Relaxed structures: R-3m NaRhO2(0001) on P-3m1 SnS2(0001)

4 cells of NaRhO2(0001) on 3 of SnS2(0001), with [11-20] along [1-100]; the film is strained by +2.0% and +2.0% in the plane and −1.9% along its normal. The learned potential PET-MAD placed the film on the substrate, for up to three pairs of terminations. DFT then relaxed up to 6 Å on each side of the interface, with the rest of the substrate held and the rest of the film rigid, and the same atoms of each slab alone.

The interface (16 Na, 32 O, 16 Rh, 24 S and 12 Sn atoms), relaxed in r2SCAN+rVV10:
100
Lattice="0 6.3461 0 -5.4959 -3.1731 0 0 0 56" pbc="T T F"
S -3.662 -2.113 6.807
S -5.494 1.06 6.807
S -1.83 1.06 6.807
Sn -5.494 -3.17 8.271
Sn -3.662 0.003 8.271
Sn -1.83 3.176 8.271
S -1.832 -1.055 9.734
S -3.664 2.118 9.734
S 0 2.118 9.734
S -3.664 -2.115 12.732
S -1.832 1.058 12.732
S 0 4.231 12.732
Sn -3.664 0 14.195
Sn 0 0 14.195
Sn -1.832 3.173 14.195
S -1.832 -1.058 15.659
S -3.664 2.115 15.659
S 0 2.115 15.659
S -3.664 -2.115 18.66
S -1.832 1.058 18.66
S 0 4.231 18.66
Sn -3.664 0 20.123
Sn 0 0 20.123
Sn -1.832 3.173 20.123
S -1.832 -1.058 21.587
S -3.664 2.115 21.587
S 0 2.115 21.587
S -3.652 -2.079 24.572
S -5.483 1.056 24.557
S -1.823 1.057 24.558
Sn -3.653 0.042 26.034
Sn -5.475 3.169 25.991
Sn -1.836 3.173 25.994
S -1.812 -1.036 27.523
S -3.659 2.144 27.54
S -0.005 2.137 27.511
Na -0.862 0.576 29.736
Na -0.831 3.755 29.735
O -5.435 -1.005 31.164
O -2.651 0.582 31.201
O -5.435 2.169 31.156
O -2.648 3.755 31.199
Rh -4.49 -2.591 32.105
Rh -1.757 -1.005 32.138
Rh -4.491 0.582 32.106
Rh -1.757 2.169 32.14
O -3.596 -1.005 33.107
O -0.82 0.581 33.112
O -3.597 2.169 33.106
O -0.82 3.756 33.112
Na -5.413 -1.004 34.605
Na -2.666 0.582 34.604
Na -5.413 2.169 34.605
Na -2.666 3.755 34.605
O -4.498 -2.591 36.103
O -1.75 -1.004 36.103
O -4.498 0.582 36.103
O -1.75 2.169 36.103
Rh -3.582 -1.004 37.093
Rh -0.834 0.582 37.093
Rh -3.582 2.169 37.093
Rh -0.834 3.756 37.093
O -5.414 -1.004 38.083
O -2.666 0.583 38.083
O -5.414 2.169 38.083
O -2.666 3.756 38.083
Na -4.498 -2.59 39.57
Na -1.75 -1.004 39.57
Na -4.498 0.583 39.57
Na -1.75 2.169 39.57
O -3.582 -1.004 41.057
O -0.834 0.582 41.057
O -3.582 2.169 41.057
O -0.834 3.755 41.057
Rh -5.414 -1.004 42.047
Rh -2.667 0.582 42.047
Rh -5.414 2.169 42.047
Rh -2.667 3.756 42.047
O -4.498 -2.59 43.037
O -1.75 -1.004 43.037
O -4.498 0.583 43.037
O -1.75 2.169 43.037
Na -3.58 -1.004 44.511
Na -0.832 0.581 44.509
Na -3.58 2.169 44.511
Na -0.832 3.754 44.509
O -5.434 -1.003 45.978
O -2.651 0.583 45.988
O -5.434 2.17 45.978
O -2.651 3.756 45.988
Rh -4.488 -2.589 46.956
Rh -1.765 -1.003 47.006
Rh -4.488 0.584 46.956
Rh -1.765 2.17 47.006
O -3.596 -1.004 47.946
O -3.596 2.169 47.946
O -0.82 0.582 48.001
O -0.82 3.755 48.001
Na -5.381 -1.005 49.248
Na -5.381 2.168 49.248

The strained slab of R-3m NaRhO2(0001) alone (16 Na, 32 O and 16 Rh atoms), relaxed in r2SCAN+rVV10:
64
Lattice="0 6.3461 0 -5.4959 -3.1731 0 0 0 33.6" pbc="T T F"
Na -0.849 0.588 7.12
Na -0.849 3.761 7.12
O -5.425 -0.999 8.35
O -5.425 2.174 8.349
O -2.659 0.588 8.385
O -2.659 3.761 8.386
Rh -4.487 -2.586 9.335
Rh -4.487 0.588 9.335
Rh -1.761 -0.999 9.365
Rh -1.762 2.174 9.365
O -3.594 -0.999 10.337
O -0.824 0.588 10.346
O -3.594 2.174 10.337
O -0.824 3.761 10.346
Na -5.415 -0.999 11.834
Na -2.665 0.588 11.837
Na -5.416 2.174 11.834
Na -2.665 3.761 11.837
O -4.497 -2.586 13.332
O -1.749 -0.999 13.332
O -4.497 0.588 13.332
O -1.749 2.174 13.332
Rh -3.581 -0.999 14.322
Rh -0.833 0.588 14.322
Rh -3.581 2.174 14.322
Rh -0.833 3.761 14.322
O -5.413 -0.999 15.312
O -2.665 0.588 15.312
O -5.413 2.174 15.312
O -2.665 3.761 15.312
Na -4.497 -2.585 16.799
Na -1.749 -0.999 16.799
Na -4.497 0.588 16.799
Na -1.749 2.174 16.799
O -3.581 -0.999 18.286
O -0.833 0.588 18.286
O -3.581 2.174 18.286
O -0.833 3.761 18.286
Rh -5.413 -0.999 19.276
Rh -2.665 0.588 19.276
Rh -5.413 2.174 19.276
Rh -2.665 3.761 19.276
O -4.497 -2.585 20.266
O -1.749 -0.999 20.266
O -4.497 0.588 20.266
O -1.749 2.175 20.266
Na -3.579 -0.999 21.74
Na -0.831 0.587 21.738
Na -3.579 2.175 21.74
Na -0.831 3.76 21.738
O -5.433 -0.998 23.207
O -2.65 0.588 23.217
O -5.433 2.175 23.207
O -2.65 3.761 23.217
Rh -4.487 -2.584 24.185
Rh -1.764 -0.997 24.235
Rh -4.487 0.589 24.185
Rh -1.764 2.176 24.235
O -3.595 -0.999 25.175
O -0.818 0.587 25.23
O -3.595 2.174 25.175
O -0.818 3.76 25.23
Na -5.38 -1 26.477
Na -5.38 2.173 26.477
